Relaxed structures from a DFT study of the 180° domain wall on (11-20) in R3c LiNb0.364Ta0.636O3

They can include metastable forms and reference structures, such as a clean host or a free molecule. Learned potentials proposed many of the starting structures, and made any amorphous part.

The alloy with the wall at one place (Li44Nb16O132Ta28), relaxed in r2SCAN+rVV10:
220
Lattice="9.1931 2.9538 0 -9.1931 5.9075 0.0004 4.5954 1.4778 28.1339" pbc="T T T"
O -1.563 2.262 0.298
O 3.031 4.898 0.341
O -6.153 5.227 0.305
O -1.562 7.83 0.341
O 3.131 2.054 0.642
O -1.462 4.997 0.648
Ta 1.839 0.603 1.286
Ta -2.756 3.561 1.293
Li 0.229 3.588 1.313
Nb 4.103 3.594 1.255
Li 7.062 3.583 1.31
Li -4.38 6.53 1.308
Ta -0.458 6.52 1.275
Li 2.47 6.543 1.294
O 5.44 4.991 1.936
O 0.841 7.951 1.938
O 5.426 2.277 2.207
O 0.837 5.246 2.218
O 0.852 1.938 2.272
O -3.745 4.893 2.268
O -1.445 3.395 2.832
O -6.037 6.352 2.833
O 3.156 3.76 2.928
O -1.434 6.72 2.941
O 7.745 3.513 3.18
O 3.149 6.464 3.178
Ta -0.489 2.05 3.832
Li 2.511 2.083 3.837
Nb 6.369 2.053 3.818
Nb -5.1 5 3.835
Li -2.103 5.046 3.83
Li 4.802 5.007 3.838
Li 0.162 7.959 3.84
Ta 1.805 5.01 3.862
O 0.854 3.499 4.499
O -3.731 6.458 4.506
O 0.855 0.791 4.747
O -3.735 3.745 4.747
O 5.468 3.397 4.84
O 0.879 6.355 4.844
O 3.167 4.874 5.399
O -1.423 7.848 5.416
O -1.436 2.279 5.48
O -6.032 5.229 5.477
O 3.158 2.023 5.743
O -1.435 4.985 5.739
Ta 1.805 0.594 6.395
Ta -2.789 3.544 6.397
Li 0.184 3.547 6.394
Ta 4.113 3.541 6.405
Li 7.079 3.552 6.384
Li -4.39 6.499 6.404
Nb -0.525 6.521 6.384
Li 2.461 6.498 6.391
O 5.457 4.98 7.049
O 0.881 7.932 7.054
O 5.463 2.27 7.305
O 0.873 5.208 7.307
O 0.865 1.923 7.395
O -3.723 4.879 7.388
O -1.431 3.395 7.955
O 3.168 3.744 8.043
O -6.028 6.355 7.957
O -1.429 6.694 8.041
O 7.763 3.498 8.29
O 3.169 6.462 8.291
Ta -0.493 2.056 8.946
Li 2.501 2.077 8.95
Nb -5.106 5.014 8.944
Nb 1.772 5.013 8.94
Li 0.196 7.976 8.948
Ta 6.401 2.07 8.967
Li -2.13 5.019 8.951
Li 4.769 5.026 8.964
O 0.86 3.5 9.615
O -3.731 6.46 9.609
O 5.469 3.407 9.94
O 10.057 3.755 9.868
O 0.873 6.357 9.941
O 5.463 6.703 9.867
O 3.179 4.878 10.509
O -1.424 7.828 10.5
O 7.755 5.219 10.6
O 3.152 8.175 10.599
O 3.155 2.024 10.852
O -1.435 4.976 10.851
Nb 4.085 3.546 11.503
Li 7.061 3.529 11.511
Li 0.208 3.566 11.52
Li -4.364 6.522 11.508
Ta -0.49 6.488 11.512
Li 2.487 6.477 11.496
Ta 6.415 6.48 11.503
Ta 1.818 9.438 11.514
O 5.453 4.989 12.169
O 0.847 7.941 12.162
O 5.458 2.284 12.415
O 0.857 5.242 12.414
O 0.857 1.92 12.515
O -3.736 4.876 12.506
O -1.447 3.414 13.079
O 3.126 3.765 13.135
O -6.048 6.363 13.077
O -1.466 6.721 13.134
O 7.736 3.519 13.414
O 3.135 6.471 13.405
Li 2.531 2.101 14.04
Li -2.087 5.061 14.031
Li 4.799 5.054 14.045
Li 0.178 8.013 14.047
Nb 4.151 7.973 14.043
Ta 6.419 2.1 14.076
Ta 8.741 5.033 14.052
Ta 1.83 5.052 14.088
O 0.837 3.525 14.707
O -3.757 6.481 14.705
O 5.332 3.4 15.017
O 9.937 3.746 15.045
O 0.743 6.359 15.012
O 5.333 6.7 15.043
O 3.064 4.856 15.645
O -1.529 7.807 15.65
O 7.665 5.189 15.683
O 3.065 8.142 15.682
O 2.964 2.119 15.992
O -1.627 5.072 15.979
Ta 4.266 3.579 16.649
Li -3.322 6.489 16.646
Ta -0.333 6.534 16.638
Li 3.659 6.495 16.642
Nb 6.605 6.504 16.616
Nb 1.999 9.448 16.599
Li 1.28 3.534 16.665
Li 8.235 3.543 16.66
O 5.258 5.084 17.288
O 0.661 8.035 17.291
O 5.247 2.227 17.615
O 9.853 4.835 17.565
O 0.652 5.184 17.615
O 5.264 7.795 17.553
O 2.941 3.728 18.173
O -1.651 6.672 18.174
O 7.532 6.323 18.277
O 2.939 9.265 18.283
O 7.537 3.612 18.53
O 2.959 6.57 18.531
Li 3.585 2.084 19.174
Li -1.002 5.034 19.18
Nb 8.917 5.047 19.194
Ta 1.98 5.074 19.182
Li 5.944 5.074 19.183
Ta -2.608 8.012 19.175
Li 1.309 8.02 19.178
Ta 4.302 8.009 19.173
O 0.647 3.617 19.842
O -3.953 6.576 19.84
O 5.238 3.378 20.088
O 0.647 6.331 20.089
O 9.824 3.714 20.189
O 5.232 6.679 20.195
O 2.935 4.841 20.818
O 7.524 5.195 20.759
O -1.655 7.801 20.816
O 2.941 8.141 20.758
O 2.932 2.127 21.077
O -1.653 5.096 21.08
Li 1.337 3.583 21.749
Nb 4.318 3.583 21.737
Li 8.218 3.576 21.738
Li -3.28 6.524 21.742
Li 3.625 6.513 21.726
Ta 6.6 6.538 21.738
Nb 2.03 9.472 21.738
Ta -0.307 6.538 21.751
O 5.232 5.092 22.401
O 0.638 8.051 22.402
O 5.227 2.24 22.725
O 9.835 4.859 22.657
O 0.63 5.196 22.728
O 5.236 7.801 22.66
O 2.918 3.721 23.291
O -1.667 6.682 23.285
O 7.526 6.331 23.398
O 2.945 9.293 23.397
O 7.533 3.622 23.638
O 2.945 6.579 23.629
Li 3.609 2.127 24.299
Ta 6.592 2.119 24.3
Li 5.924 5.035 24.306
Li -0.97 5.061 24.285
Nb 2.016 5.071 24.283
Nb 8.915 5.071 24.283
Li 1.274 7.992 24.303
Ta 4.29 8.025 24.306
O 0.642 3.611 24.96
O -3.936 6.565 24.953
O 5.24 3.354 25.199
O 0.643 6.316 25.202
O 9.839 3.728 25.304
O 5.235 6.675 25.297
O 2.97 4.835 25.916
O 7.536 5.184 25.882
O -1.623 7.788 25.922
O 2.952 8.141 25.861
O 12.154 5.08 26.199
O 7.554 8.037 26.2
Li 1.31 3.542 26.835
Li 8.192 3.543 26.82
Li -3.284 6.486 26.838
Li 3.599 6.499 26.834
Nb 6.562 6.512 26.826
Ta 4.263 3.548 26.873
Ta -0.324 6.502 26.862
Ta 1.963 9.47 26.86
O 5.251 5.075 27.494
O 0.666 8.031 27.492
O 5.361 2.244 27.8
O 9.95 4.853 27.828
O 0.761 5.199 27.8
O 5.348 7.813 27.834

The alloy with the wall at one place (Li44Nb16O132Ta28), relaxed in r2SCAN+rVV10:
220
Lattice="9.1931 2.9538 0 -9.1931 5.9075 0 4.5945 1.4769 28.1356" pbc="T T T"
O -1.55 2.26 0.306
O 3.035 4.871 0.334
O -6.146 5.211 0.299
O -1.555 7.831 0.343
O 3.14 2.037 0.636
O -1.466 4.994 0.636
Nb 1.807 0.601 1.296
Nb -2.8 3.553 1.267
Li 0.175 3.57 1.303
Ta 4.119 3.554 1.262
Li 7.08 3.588 1.306
Li -4.427 6.528 1.311
Ta -0.468 6.499 1.271
Li 2.493 6.535 1.297
O 5.434 4.989 1.936
O 0.836 7.943 1.938
O 5.421 2.288 2.212
O 0.818 5.234 2.216
O 0.85 1.933 2.256
O -3.753 4.879 2.259
O -1.443 3.393 2.834
O -6.039 6.34 2.827
O 3.144 3.759 2.932
O -1.45 6.716 2.932
O 7.742 3.509 3.184
O 3.136 6.456 3.182
Nb -0.525 2.069 3.84
Li 2.482 2.068 3.83
Ta -5.098 5.007 3.85
Li -2.103 5.031 3.824
Ta 1.809 5.003 3.841
Li 4.791 5.001 3.849
Ta -2.8 7.961 3.845
Li 0.186 7.964 3.842
O 0.856 3.496 4.498
O -3.753 6.448 4.491
O 0.863 0.783 4.738
O -3.741 3.741 4.737
O 5.47 3.397 4.843
O 0.857 6.344 4.851
O 3.154 4.882 5.408
O -1.444 7.83 5.404
O -1.449 2.266 5.479
O -6.042 5.215 5.477
O 3.161 2.027 5.726
O -1.448 4.976 5.734
Nb 1.762 0.589 6.399
Ta -2.808 3.545 6.402
Li 0.183 3.542 6.399
Nb 4.069 3.533 6.395
Li 7.025 3.537 6.382
Li -4.45 6.509 6.4
Ta -0.502 6.489 6.38
Li 2.484 6.502 6.401
O 5.454 4.987 7.053
O 0.843 7.933 7.057
O 5.452 2.269 7.313
O 0.847 5.225 7.316
O 0.865 1.932 7.371
O -3.744 4.885 7.381
O -1.435 3.399 7.938
O -6.032 6.351 7.941
O 3.151 3.737 8.042
O -1.449 6.696 8.044
O 7.738 3.499 8.28
O 3.148 6.454 8.289
Li 2.459 2.048 8.934
Ta -5.101 5.008 8.935
Li 4.776 5.035 8.948
Ta -2.795 7.944 8.947
Nb -0.537 2.046 8.956
Li -2.113 5.001 8.964
Nb 1.775 5.009 8.965
Li 0.194 7.99 8.961
O 0.841 3.514 9.608
O -3.761 6.458 9.61
O 10.039 3.76 9.845
O 5.446 6.719 9.857
O 5.443 3.39 9.956
O 0.841 6.353 9.958
O 3.142 4.893 10.52
O -1.46 7.845 10.516
O 7.716 5.234 10.566
O 3.116 8.194 10.576
O 3.122 2.037 10.847
O -1.464 4.994 10.851
Li 0.142 3.584 11.485
Ta 4.13 3.552 11.482
Li 7.099 3.58 11.479
Ta 11.018 3.561 11.504
Li -4.422 6.539 11.482
Ta -0.483 6.513 11.514
Li 2.507 6.529 11.474
Nb 6.391 6.542 11.543
O 5.42 5.003 12.143
O 0.818 7.954 12.143
O 0.727 1.926 12.437
O 5.319 2.264 12.485
O -3.885 4.891 12.454
O 0.73 5.222 12.483
O -1.556 3.377 13.08
O 3.053 3.718 13.116
O -6.157 6.329 13.097
O -1.554 6.669 13.127
O 7.538 3.596 13.425
O 2.952 6.55 13.43
Ta 1.96 5.012 14.045
Li 3.603 2.063 14.074
Li -1.004 5.003 14.1
Li 5.904 5.013 14.095
Nb 8.869 5.018 14.063
Ta -2.649 7.982 14.065
Li 1.264 7.969 14.094
Ta 4.231 7.994 14.087
O 0.652 3.598 14.714
O -3.952 6.555 14.725
O 5.254 3.356 15.002
O 9.825 3.703 15.046
O 0.662 6.304 15.001
O 5.237 6.662 15.056
O 7.528 5.199 15.616
O 2.927 8.149 15.626
O 2.932 4.829 15.718
O -1.665 7.789 15.718
O 2.94 2.131 15.96
O -1.662 5.082 15.968
Li 1.288 3.585 16.621
Ta 4.279 3.593 16.635
Li 8.191 3.557 16.611
Li -3.268 6.541 16.631
Nb -0.297 6.545 16.629
Li 3.571 6.508 16.634
Ta 6.581 6.533 16.608
Nb 2.007 9.505 16.645
O 5.229 5.099 17.287
O 0.628 8.046 17.287
O 9.82 4.853 17.526
O 5.224 7.805 17.53
O 5.214 2.244 17.631
O 0.618 5.194 17.629
O 2.922 3.713 18.186
O -1.684 6.665 18.191
O 7.523 6.316 18.268
O 2.919 9.288 18.266
O 7.531 3.615 18.527
O 2.913 6.572 18.525
Li 3.614 2.096 19.182
Ta 1.98 5.047 19.18
Li 5.901 5.04 19.186
Li -1.008 5.051 19.168
Ta 8.873 5.05 19.174
Ta -2.613 8.002 19.178
Li 1.323 7.999 19.184
Nb 4.32 7.977 19.193
O 0.63 3.614 19.834
O -3.971 6.56 19.837
O 5.226 3.368 20.093
O 0.627 6.323 20.097
O 9.823 3.723 20.181
O 5.22 6.656 20.165
O 7.526 5.192 20.747
O 2.921 8.144 20.743
O 2.931 4.848 20.823
O -1.672 7.8 20.823
O 2.93 2.137 21.08
O -1.679 5.081 21.072
Li 1.307 3.567 21.739
Ta 4.285 3.581 21.743
Li 8.184 3.563 21.739
Li -3.277 6.514 21.746
Nb -0.297 6.535 21.747
Li 3.626 6.525 21.738
Ta 1.994 9.48 21.721
Nb 6.622 6.527 21.763
O 5.229 5.088 22.397
O 0.634 8.044 22.399
O 5.22 7.792 22.647
O 5.223 2.234 22.726
O 9.824 4.84 22.657
O 0.625 5.187 22.726
O 2.917 3.716 23.284
O -1.68 6.668 23.287
O 7.536 6.338 23.395
O 2.931 9.274 23.385
O 7.529 3.617 23.634
O 2.935 6.568 23.639
Li 3.596 2.104 24.29
Li 5.896 5.028 24.302
Nb 8.905 5.035 24.309
Li -1 5.072 24.301
Ta 1.983 5.058 24.293
Ta -2.622 8.013 24.28
Li 1.301 7.98 24.308
Ta 4.279 8.012 24.29
O 0.651 3.595 24.947
O -3.95 6.559 24.945
O 5.236 3.352 25.199
O 0.64 6.297 25.199
O 9.842 3.709 25.305
O 5.237 6.676 25.301
O 2.961 4.82 25.918
O 7.542 5.177 25.866
O -1.636 7.783 25.913
O 2.947 8.133 25.865
O 12.147 5.072 26.198
O 7.546 8.025 26.192
Li 1.308 3.521 26.827
Li 8.152 3.532 26.82
Li -3.284 6.481 26.826
Li 3.579 6.483 26.818
Ta 6.553 6.508 26.843
Ta 4.258 3.542 26.867
Nb -0.351 6.512 26.865
Ta 1.972 9.46 26.869
O 5.254 5.069 27.488
O 0.667 8.019 27.49
O 5.359 2.23 27.789
O 9.953 4.847 27.83
O 0.755 5.176 27.783
O 5.356 7.804 27.836

The alloy with the wall at one place (Li44Nb16O132Ta28), relaxed in r2SCAN+rVV10:
220
Lattice="9.1931 2.9537 0 -9.1931 5.9075 0 4.5945 1.4771 28.1342" pbc="T T T"
O -1.552 2.263 0.306
O 3.037 4.872 0.329
O -6.148 5.214 0.298
O -1.554 7.832 0.338
O 3.138 2.037 0.634
O -1.468 4.995 0.634
Nb 1.805 0.602 1.291
Nb -2.801 3.554 1.26
Li 0.18 3.573 1.302
Ta 4.121 3.554 1.261
Li 7.08 3.588 1.304
Li -4.423 6.532 1.308
Ta -0.468 6.5 1.27
Li 2.493 6.534 1.292
O 5.432 4.993 1.934
O 0.833 7.947 1.936
O 5.424 2.291 2.207
O 0.82 5.237 2.21
O 0.848 1.933 2.26
O -3.755 4.88 2.263
O -1.447 3.396 2.836
O -6.044 6.343 2.829
O 3.139 3.76 2.924
O -1.456 6.716 2.924
O 7.745 3.514 3.181
O 3.136 6.463 3.177
Nb -0.525 2.074 3.837
Li 2.475 2.073 3.826
Ta 6.396 2.057 3.846
Ta -5.098 5.012 3.843
Li -2.109 5.035 3.819
Ta 1.811 5.007 3.84
Li 4.783 5.005 3.848
Li 0.177 7.971 3.844
O 0.853 3.501 4.496
O -3.757 6.453 4.491
O 0.86 0.791 4.748
O -3.748 3.747 4.742
O 5.471 3.406 4.83
O 0.858 6.353 4.839
O 3.159 4.884 5.39
O -1.439 7.83 5.388
O -1.45 2.269 5.487
O -6.045 5.217 5.483
O 3.152 2.027 5.72
O -1.457 4.974 5.727
Nb 1.775 0.572 6.396
Ta -2.805 3.534 6.396
Nb 4.072 3.525 6.389
Li 7.028 3.526 6.377
Li 0.209 3.554 6.396
Li -4.431 6.52 6.399
Ta -0.498 6.477 6.374
Li 2.482 6.484 6.396
O 5.444 4.993 7.05
O 0.831 7.943 7.053
O 5.447 2.28 7.296
O 0.84 5.238 7.302
O 0.853 1.926 7.39
O -3.752 4.878 7.393
O -1.455 3.414 7.958
O 3.125 3.761 8.011
O -6.049 6.368 7.956
O -1.473 6.719 8.015
O 7.725 3.517 8.282
O 3.126 6.472 8.284
Nb -0.494 2.065 8.933
Li 2.49 2.1 8.909
Ta -5.074 5.021 8.934
Li -2.096 5.055 8.924
Li 4.75 5.051 8.918
Li 0.167 8.008 8.937
Ta 6.411 2.071 8.952
Nb 1.794 5.051 8.981
O 0.83 3.527 9.588
O -3.769 6.471 9.591
O 5.332 3.396 9.888
O 9.93 3.743 9.918
O 0.724 6.361 9.9
O 5.328 6.7 9.919
O 3.057 4.853 10.525
O -1.539 7.81 10.527
O 7.65 5.186 10.561
O 3.052 8.145 10.565
O 2.952 2.119 10.87
O -1.637 5.071 10.867
Nb -2.624 3.547 11.501
Li 1.277 3.537 11.539
Li 8.189 3.54 11.539
Ta 4.256 3.558 11.503
Ta -7.233 6.495 11.487
Li -3.348 6.487 11.543
Ta -0.363 6.525 11.533
Li 3.631 6.487 11.529
O 5.245 5.076 12.16
O 0.654 8.036 12.166
O 0.657 1.876 12.435
O -3.944 4.834 12.441
O 5.237 2.225 12.495
O 0.647 5.185 12.496
O 2.935 3.721 13.054
O -1.662 6.676 13.06
O -1.672 3.362 13.153
O -6.262 6.308 13.163
O 7.529 3.611 13.406
O 2.946 6.562 13.414
Li 3.582 2.08 14.047
Ta 6.565 2.118 14.072
Li -1.027 5.03 14.072
Nb 8.903 5.043 14.074
Ta 1.98 5.058 14.052
Li 5.916 5.067 14.055
Li 1.306 8.021 14.071
Ta 4.28 8.015 14.064
O 0.634 3.616 14.718
O -3.963 6.573 14.724
O 5.23 3.377 14.971
O 0.638 6.327 14.971
O 9.809 3.716 15.063
O 5.218 6.676 15.075
O 7.518 5.187 15.633
O 2.921 8.143 15.637
O 2.925 4.838 15.703
O -1.671 7.8 15.702
O 2.932 2.138 15.957
O -1.67 5.087 15.964
Li 1.296 3.568 16.621
Ta 4.283 3.584 16.628
Li 8.213 3.564 16.613
Li -3.264 6.531 16.623
Nb -0.292 6.534 16.625
Li 3.595 6.52 16.625
Ta 6.586 6.524 16.606
Nb 2.024 9.485 16.637
O 5.22 5.098 17.281
O 0.621 8.044 17.28
O 9.82 4.853 17.53
O 5.225 7.808 17.536
O 5.221 2.246 17.614
O 0.626 5.194 17.611
O 2.924 3.72 18.174
O -1.681 6.672 18.18
O 7.519 6.322 18.273
O 2.917 9.295 18.273
O 7.529 3.619 18.527
O 2.912 6.576 18.523
Li 3.606 2.098 19.182
Ta 1.984 5.05 19.18
Li 5.899 5.043 19.183
Li -1.016 5.052 19.17
Ta 8.877 5.053 19.165
Ta -2.61 8.004 19.177
Li 1.321 8.004 19.181
Nb 4.32 7.98 19.189
O 0.63 3.621 19.828
O -3.969 6.566 19.833
O 5.223 3.368 20.086
O 0.624 6.323 20.089
O 9.821 3.726 20.183
O 5.218 6.659 20.167
O 7.525 5.194 20.749
O 2.919 8.145 20.745
O 2.935 4.851 20.819
O -1.669 7.803 20.818
O 2.929 2.141 21.078
O -1.68 5.085 21.071
Li 1.305 3.565 21.734
Ta 4.286 3.58 21.74
Li 8.189 3.568 21.735
Li -3.277 6.511 21.743
Nb -0.295 6.535 21.743
Li 3.631 6.529 21.736
Ta 1.993 9.481 21.719
Nb 6.623 6.526 21.758
O 5.229 5.088 22.395
O 0.633 8.044 22.396
O 5.219 7.794 22.645
O 5.225 2.235 22.722
O 9.823 4.843 22.656
O 0.627 5.188 22.722
O 2.919 3.718 23.281
O -1.678 6.67 23.284
O 7.534 6.341 23.394
O 2.929 9.277 23.384
O 7.529 3.618 23.631
O 2.934 6.569 23.637
Li 3.594 2.104 24.288
Li 5.897 5.033 24.3
Nb 8.903 5.037 24.307
Li -1.003 5.071 24.299
Ta 1.983 5.059 24.289
Ta -2.621 8.013 24.276
Li 1.302 7.984 24.305
Ta 4.278 8.014 24.287
O 0.651 3.598 24.944
O -3.951 6.562 24.943
O 5.236 3.354 25.197
O 0.639 6.299 25.197
O 9.84 3.712 25.303
O 5.235 6.678 25.299
O 2.96 4.823 25.916
O 7.539 5.179 25.863
O -1.637 7.786 25.911
O 2.944 8.135 25.862
O 12.146 5.076 26.195
O 7.546 8.028 26.189
Li 1.303 3.523 26.823
Li 8.152 3.537 26.817
Li -3.287 6.483 26.823
Li 3.579 6.488 26.815
Ta 6.553 6.512 26.841
Ta 4.257 3.547 26.861
Nb -0.352 6.517 26.86
Ta 1.972 9.463 26.866
O 5.253 5.071 27.486
O 0.666 8.02 27.488
O 5.355 2.233 27.788
O 9.952 4.849 27.825
O 0.752 5.179 27.782
O 5.354 7.806 27.831

The alloy with the wall at one place (Li44Nb16O132Ta28), relaxed in r2SCAN+rVV10:
220
Lattice="9.1931 2.9537 0 -9.1931 5.9075 0 4.5945 1.4771 28.1342" pbc="T T T"
O -1.536 2.262 0.306
O 3.05 4.872 0.333
O -6.132 5.212 0.298
O -1.541 7.832 0.341
O 3.154 2.037 0.636
O -1.453 4.995 0.636
Nb 1.819 0.604 1.296
Nb -2.789 3.556 1.264
Li 0.19 3.573 1.302
Ta 4.133 3.556 1.263
Li 7.094 3.59 1.304
Li -4.413 6.53 1.31
Ta -0.455 6.501 1.271
Li 2.507 6.535 1.297
O 5.448 4.991 1.935
O 0.849 7.945 1.937
O 5.435 2.288 2.211
O 0.832 5.235 2.215
O 0.861 1.933 2.257
O -3.742 4.878 2.26
O -1.433 3.397 2.836
O -6.028 6.342 2.83
O 3.158 3.76 2.929
O -1.436 6.717 2.93
O 7.755 3.512 3.184
O 3.15 6.458 3.183
Nb -0.517 2.075 3.84
Li 2.494 2.074 3.829
Li -2.091 5.036 3.827
Ta 1.822 5.006 3.842
Li 4.801 5.002 3.85
Ta -2.786 7.964 3.845
Li 0.194 7.963 3.841
Ta -5.087 5.011 3.851
O 0.871 3.494 4.496
O -3.737 6.447 4.49
O 0.872 0.781 4.74
O -3.731 3.742 4.743
O 5.485 3.398 4.839
O 0.871 6.345 4.847
O 3.17 4.88 5.404
O -1.427 7.829 5.4
O -1.433 2.269 5.485
O -6.026 5.218 5.484
O 3.172 2.023 5.729
O -1.435 4.972 5.739
Nb 1.769 0.592 6.393
Ta -2.799 3.547 6.404
Li 0.203 3.542 6.396
Nb 4.084 3.532 6.397
Li 7.042 3.537 6.385
Li -4.427 6.51 6.396
Ta -0.489 6.49 6.384
Li 2.502 6.502 6.402
O 5.471 4.984 7.053
O 0.86 7.932 7.056
O 5.471 2.264 7.308
O 0.866 5.22 7.309
O 0.874 1.927 7.38
O -3.732 4.88 7.393
O -1.428 3.401 7.957
O 3.167 3.736 8.034
O -6.026 6.358 7.957
O -1.433 6.698 8.037
O 7.76 3.504 8.289
O 3.17 6.458 8.292
Li 2.468 2.065 8.941
Ta -5.101 5.029 8.94
Li 4.762 5.018 8.945
Nb -0.524 2.059 8.963
Li -2.096 5.025 8.962
Nb 1.784 5.024 8.966
Ta -2.789 7.959 8.953
Li 0.188 7.987 8.962
O 0.866 3.51 9.61
O -3.735 6.449 9.613
O 5.466 3.399 9.943
O 10.061 3.753 9.859
O 0.865 6.364 9.939
O 5.464 6.703 9.867
O 3.179 4.879 10.501
O -1.426 7.828 10.497
O 7.758 5.213 10.601
O 3.155 8.173 10.602
O 3.153 2.022 10.848
O -1.433 4.976 10.851
Ta 4.111 3.53 11.492
Li 7.083 3.527 11.502
Li 0.192 3.562 11.523
Li -4.391 6.521 11.514
Ta -0.491 6.49 11.516
Li 2.502 6.483 11.503
Nb 6.379 6.505 11.512
Ta 1.813 9.442 11.505
O 5.45 4.994 12.162
O 0.84 7.943 12.16
O 5.449 2.29 12.414
O 0.855 5.247 12.41
O 0.858 1.918 12.508
O -3.746 4.881 12.513
O -1.443 3.413 13.082
O 3.132 3.773 13.126
O -6.051 6.363 13.077
O -1.479 6.72 13.133
O 7.729 3.518 13.407
O 3.142 6.475 13.409
Li 2.489 2.107 14.023
Li -2.066 5.059 14.043
Li 4.784 5.063 14.043
Ta 6.426 2.097 14.087
Ta 1.841 5.044 14.074
Nb 8.724 5.033 14.054
Li 0.198 8.023 14.051
Ta 4.129 7.994 14.075
O 0.845 3.527 14.7
O -3.768 6.479 14.707
O 5.333 3.408 15.01
O 9.932 3.747 15.048
O 0.742 6.358 15.004
O 5.341 6.698 15.038
O 3.062 4.859 15.65
O -1.541 7.81 15.644
O 7.657 5.19 15.686
O 3.057 8.14 15.687
O 2.969 2.124 15.977
O -1.637 5.072 15.987
Li 1.273 3.539 16.646
Li 8.24 3.534 16.642
Ta 4.268 3.575 16.639
Nb -0.31 6.527 16.635
Ta 6.575 6.506 16.607
Nb 1.993 9.478 16.619
Li -3.273 6.497 16.661
Li 3.604 6.494 16.663
O 5.261 5.085 17.287
O 0.654 8.032 17.286
O 5.25 2.233 17.611
O 9.861 4.839 17.56
O 0.651 5.181 17.609
O 5.265 7.786 17.554
O 2.946 3.724 18.171
O -1.66 6.678 18.173
O 7.543 6.313 18.283
O 2.934 9.271 18.273
O 7.557 3.613 18.529
O 2.938 6.566 18.527
Li 3.6 2.079 19.176
Li -1.014 5.045 19.17
Ta 1.988 5.06 19.184
Li 5.91 5.061 19.191
Ta 8.885 5.062 19.183
Ta -2.604 8.018 19.18
Li 1.341 8.02 19.18
Nb 4.321 7.997 19.193
O 0.651 3.619 19.841
O -3.95 6.568 19.837
O 5.242 3.371 20.085
O 0.642 6.325 20.088
O 9.831 3.725 20.197
O 5.224 6.667 20.18
O 2.95 4.845 20.817
O 7.535 5.189 20.756
O -1.654 7.798 20.816
O 2.933 8.141 20.754
O 2.946 2.136 21.078
O -1.663 5.082 21.071
Li 1.324 3.566 21.741
Ta 4.297 3.58 21.744
Li 8.203 3.564 21.738
Li -3.26 6.514 21.746
Nb -0.283 6.535 21.749
Li 3.648 6.527 21.733
Ta 2.005 9.481 21.723
Nb 6.629 6.53 21.758
O 5.24 5.086 22.398
O 0.646 8.042 22.402
O 5.239 2.234 22.722
O 9.84 4.844 22.662
O 0.642 5.187 22.721
O 5.236 7.797 22.653
O 2.932 3.717 23.28
O -1.664 6.67 23.282
O 7.545 6.339 23.396
O 2.941 9.277 23.39
O 7.544 3.617 23.633
O 2.95 6.568 23.637
Li 3.606 2.105 24.291
Li 5.91 5.034 24.301
Nb 8.915 5.04 24.309
Li -0.99 5.07 24.3
Ta 1.997 5.061 24.293
Ta -2.609 8.015 24.279
Li 1.314 7.985 24.31
Ta 4.29 8.016 24.291
O 0.664 3.599 24.945
O -3.936 6.562 24.946
O 5.25 3.353 25.197
O 0.654 6.298 25.196
O 9.853 3.713 25.307
O 5.248 6.678 25.304
O 2.976 4.822 25.916
O 7.553 5.178 25.866
O -1.621 7.784 25.91
O 2.958 8.134 25.866
O 12.161 5.074 26.197
O 7.559 8.027 26.19
Li 1.32 3.522 26.825
Li 8.166 3.535 26.818
Li -3.271 6.482 26.826
Li 3.593 6.486 26.817
Ta 6.566 6.511 26.843
Ta 4.272 3.544 26.867
Nb -0.338 6.515 26.864
Ta 1.984 9.463 26.868
O 5.268 5.07 27.488
O 0.68 8.019 27.489
O 5.372 2.231 27.788
O 9.967 4.849 27.83
O 0.768 5.176 27.781
O 5.369 7.806 27.836
